Relaxed structures from a DFT study of hexafluorobutadiene adsorbed on bare Co(0001)

They can include metastable forms and reference structures, such as a clean host or a free molecule. Learned potentials proposed many of the starting structures, and made any amorphous part.

A slab (C4Co64F6, net moment 115.1 μB), relaxed in r2SCAN+rVV10 with the first 32 atoms held:
74
Lattice="9.8533 0 0 -4.9267 8.5332 0 0 0 27" pbc="T T F"
Co 0 1.422 5
Co 2.463 1.422 5
Co 4.927 1.422 5
Co 7.39 1.422 5
Co -1.232 3.555 5
Co 1.232 3.555 5
Co 3.695 3.555 5
Co 6.158 3.555 5
Co -2.463 5.689 5
Co 0 5.689 5
Co 2.463 5.689 5
Co 4.927 5.689 5
Co -3.695 7.822 5
Co -1.232 7.822 5
Co 1.232 7.822 5
Co 3.695 7.822 5
Co 1.232 0.711 7.001
Co 3.695 0.711 7.001
Co 6.158 0.711 7.001
Co 8.622 0.711 7.001
Co 0 2.844 7.001
Co 2.463 2.844 7.001
Co 4.927 2.844 7.001
Co 7.39 2.844 7.001
Co -1.232 4.978 7.001
Co 1.232 4.978 7.001
Co 3.695 4.978 7.001
Co 6.158 4.978 7.001
Co -2.463 7.111 7.001
Co 0 7.111 7.001
Co 2.463 7.111 7.001
Co 4.927 7.111 7.001
Co 4.883 1.444 9.041
Co 7.354 1.453 9.044
Co 3.651 3.577 9.05
Co 2.426 5.716 9.043
Co 1.192 7.85 9.043
Co -0.019 1.435 9.074
Co 2.41 1.443 9.08
Co -1.266 3.588 9.061
Co 1.198 3.581 9.05
Co 6.123 3.591 9.056
Co -2.501 5.726 9.111
Co -0.037 5.708 9.051
Co 4.895 5.719 9.065
Co -3.705 7.836 9.114
Co -1.292 7.831 9.085
Co 3.666 7.849 9.051
Co 3.686 0.733 10.952
Co 6.126 0.736 10.966
Co 8.565 0.742 10.957
Co -0.03 2.868 10.967
Co 2.436 2.871 10.987
Co 4.894 2.863 10.959
Co 7.36 2.862 10.964
Co -1.24 5.005 11.009
Co 1.208 5.001 10.956
Co 3.657 4.995 10.959
Co 6.103 4.986 11.01
Co 0 7.136 10.956
Co 2.426 7.128 10.957
Co 4.862 7.145 10.996
Co 1.189 0.772 11.133
Co -2.46 7.13 11.279
C 1.212 1.146 13
C -2.326 6.058 12.982
C -3.591 8.214 12.96
C -2.388 7.479 13.216
F 5.077 7.568 13.339
F 6.458 5.282 13.394
F 2.264 1.832 13.542
F -1.218 5.465 13.51
F 0.103 1.579 13.653
F -1.343 8.066 13.845

A slab (C4Co64F6, net moment 114.5 μB), relaxed in r2SCAN+rVV10 with the first 32 atoms held:
74
Lattice="9.8533 0 0 -4.9267 8.5332 0 0 0 27" pbc="T T F"
Co 0 1.422 5
Co 2.463 1.422 5
Co 4.927 1.422 5
Co 7.39 1.422 5
Co -1.232 3.555 5
Co 1.232 3.555 5
Co 3.695 3.555 5
Co 6.158 3.555 5
Co -2.463 5.689 5
Co 0 5.689 5
Co 2.463 5.689 5
Co 4.927 5.689 5
Co -3.695 7.822 5
Co -1.232 7.822 5
Co 1.232 7.822 5
Co 3.695 7.822 5
Co 1.232 0.711 7.001
Co 3.695 0.711 7.001
Co 6.158 0.711 7.001
Co 8.622 0.711 7.001
Co 0 2.844 7.001
Co 2.463 2.844 7.001
Co 4.927 2.844 7.001
Co 7.39 2.844 7.001
Co -1.232 4.978 7.001
Co 1.232 4.978 7.001
Co 3.695 4.978 7.001
Co 6.158 4.978 7.001
Co -2.463 7.111 7.001
Co 0 7.111 7.001
Co 2.463 7.111 7.001
Co 4.927 7.111 7.001
Co 2.423 1.439 9.048
Co -1.267 3.583 9.045
Co 1.192 3.583 9.042
Co 3.668 3.58 9.049
Co 1.198 7.848 9.046
Co -0.029 1.442 9.053
Co 4.896 1.447 9.052
Co 7.362 1.444 9.055
Co 6.125 3.59 9.084
Co -2.519 5.717 9.086
Co -0.042 5.714 9.054
Co 2.429 5.713 9.055
Co 4.895 5.711 9.071
Co -3.737 7.832 9.126
Co -1.275 7.835 9.056
Co 3.681 7.835 9.075
Co 3.687 0.733 10.946
Co 2.435 2.879 10.938
Co 6.146 0.722 10.971
Co 8.601 0.718 10.973
Co 1.21 0.77 11.006
Co 4.9 2.847 10.991
Co -0.032 2.875 10.957
Co 7.384 2.866 10.969
Co -1.268 5.01 10.979
Co 1.188 5 10.963
Co 3.63 4.991 10.978
Co -0.027 7.13 10.975
Co 2.43 7.14 10.969
Co 6.146 4.977 11.096
Co 4.896 7.109 11.128
Co -2.445 7.172 11.096
C 6.204 4.582 12.945
C 5.227 5.693 12.886
C -3.011 7.657 12.924
F 1.733 0.551 13.11
C 5.459 7.112 13.055
F 3.963 5.314 13.326
F 5.603 3.416 13.388
F -2.55 4.739 13.711
F -2.179 7.342 13.951
F 4.666 7.702 13.988

A slab (C4Co64F6, net moment 102.2 μB), relaxed in rev-vdW-DF2 with the first 32 atoms held:
74
Lattice="9.8918 0 0 -4.9459 8.5665 0 0 0 27.1053" pbc="T T F"
Co 0 1.428 5.019
Co 2.473 1.428 5.019
Co 4.946 1.428 5.019
Co 7.419 1.428 5.019
Co -1.237 3.569 5.019
Co 1.237 3.569 5.019
Co 3.709 3.569 5.019
Co 6.182 3.569 5.019
Co -2.473 5.711 5.019
Co 0 5.711 5.019
Co 2.473 5.711 5.019
Co 4.946 5.711 5.019
Co -3.709 7.853 5.019
Co -1.237 7.853 5.019
Co 1.237 7.853 5.019
Co 3.709 7.853 5.019
Co 1.237 0.714 7.028
Co 3.709 0.714 7.028
Co 6.182 0.714 7.028
Co 8.656 0.714 7.028
Co 0 2.855 7.028
Co 2.473 2.855 7.028
Co 4.946 2.855 7.028
Co 7.419 2.855 7.028
Co -1.237 4.997 7.028
Co 1.237 4.997 7.028
Co 3.709 4.997 7.028
Co 6.182 4.997 7.028
Co -2.473 7.139 7.028
Co 0 7.139 7.028
Co 2.473 7.139 7.028
Co 4.946 7.139 7.028
Co 0.021 1.411 9.083
Co 2.46 1.417 9.082
Co 4.946 1.425 9.057
Co 7.421 1.431 9.058
Co -1.232 3.568 9.063
Co 1.242 3.565 9.059
Co 3.708 3.565 9.061
Co 6.186 3.576 9.066
Co -2.471 5.727 9.083
Co 0.007 5.708 9.05
Co 2.479 5.709 9.053
Co 4.953 5.715 9.059
Co -1.246 7.839 9.067
Co -3.679 7.861 9.103
Co 1.242 7.852 9.055
Co 3.716 7.854 9.052
Co 3.731 0.695 10.977
Co 6.182 0.714 10.996
Co 8.62 0.713 10.986
Co -0.014 2.863 10.991
Co 2.49 2.86 11.002
Co 4.95 2.854 10.99
Co 7.413 2.855 10.996
Co -1.222 4.995 10.993
Co 1.246 5 10.981
Co 3.708 5.001 10.985
Co 6.172 4.996 11.006
Co 0.032 7.132 10.98
Co 2.473 7.135 10.99
Co 4.928 7.152 10.98
Co 1.185 0.751 11.236
Co -2.428 7.112 11.243
C 1.222 1.51 13.027
C -2.481 6.395 13.042
C 1.233 0.068 13.116
C -2.497 7.839 13.113
F 2.314 2.236 13.467
F 6.315 5.674 13.482
F 0.123 2.114 13.582
F -1.386 5.801 13.612
F 5.056 8.056 13.678
F -1.376 8.424 13.678

A slab (C4Co64F6, net moment 104.3 μB), relaxed in vdW-DF2 with the first 32 atoms held:
74
Lattice="10.2031 0 0 -5.1016 8.8362 0 0 0 27.9585" pbc="T T F"
Co 0 1.472 5.178
Co 2.55 1.472 5.178
Co 5.102 1.472 5.178
Co 7.652 1.472 5.178
Co -1.276 3.681 5.178
Co 1.276 3.681 5.178
Co 3.826 3.681 5.178
Co 6.377 3.681 5.178
Co -2.55 5.891 5.178
Co 0 5.891 5.178
Co 2.55 5.891 5.178
Co 5.102 5.891 5.178
Co -3.826 8.1 5.178
Co -1.276 8.1 5.178
Co 1.276 8.1 5.178
Co 3.826 8.1 5.178
Co 1.276 0.736 7.249
Co 3.826 0.736 7.249
Co 6.377 0.736 7.249
Co 8.928 0.736 7.249
Co 0 2.945 7.249
Co 2.55 2.945 7.249
Co 5.102 2.945 7.249
Co 7.652 2.945 7.249
Co -1.276 5.155 7.249
Co 1.276 5.155 7.249
Co 3.826 5.155 7.249
Co 6.377 5.155 7.249
Co -2.55 7.363 7.249
Co 0 7.363 7.249
Co 2.55 7.363 7.249
Co 5.102 7.363 7.249
Co 5.107 1.465 9.339
Co 7.66 1.472 9.344
Co -1.267 3.674 9.341
Co 1.286 3.675 9.341
Co 3.831 3.672 9.345
Co 0.014 5.882 9.335
Co 2.562 5.885 9.342
Co 5.114 5.89 9.34
Co 1.286 8.095 9.341
Co 3.838 8.099 9.336
Co 0.035 1.445 9.381
Co 2.534 1.453 9.378
Co 6.386 3.683 9.351
Co -2.543 5.912 9.379
Co -3.782 8.107 9.411
Co -1.285 8.076 9.362
Co 3.852 0.715 11.306
Co 6.38 0.732 11.339
Co 8.895 0.731 11.33
Co 5.112 2.938 11.333
Co 7.654 2.941 11.338
Co -0.009 2.953 11.323
Co 2.575 2.951 11.334
Co -1.252 5.143 11.325
Co 6.368 5.146 11.338
Co 1.292 5.151 11.326
Co 3.832 5.153 11.328
Co 0.042 7.35 11.323
Co 2.558 7.356 11.334
Co 5.089 7.37 11.312
Co 1.214 0.785 11.677
Co -2.479 7.313 11.683
C 1.267 1.475 13.536
C -2.537 6.632 13.541
C 1.313 0.039 13.623
C -2.584 8.069 13.627
F 2.373 2.231 13.954
F 6.559 5.878 13.959
F 0.154 2.073 14.106
F -1.425 6.037 14.116
F 5.258 8.265 14.14
F -1.432 8.681 14.151

The free adsorbate (C4F6), relaxed in rev-vdW-DF2:
10
C4F6
F 2.842 0.257 0.336
C 1.545 0.09 0.505
F 1.148 0.463 1.71
C 0.721 -0.377 -0.444
F 1.268 -0.772 -1.624
C -0.711 -0.499 -0.323
F -1.24 -1.727 -0.564
C -1.551 0.493 0.005
F -2.848 0.331 0.179
F -1.172 1.741 0.22

The free adsorbate (C4F6), relaxed in vdW-DF2:
10
C4F6
F 2.874 0.243 0.329
C 1.56 0.088 0.505
F 1.172 0.473 1.728
C 0.724 -0.373 -0.433
F 1.27 -0.784 -1.632
C -0.714 -0.487 -0.32
F -1.242 -1.737 -0.572
C -1.567 0.493 0.003
F -2.88 0.323 0.163
F -1.197 1.76 0.23
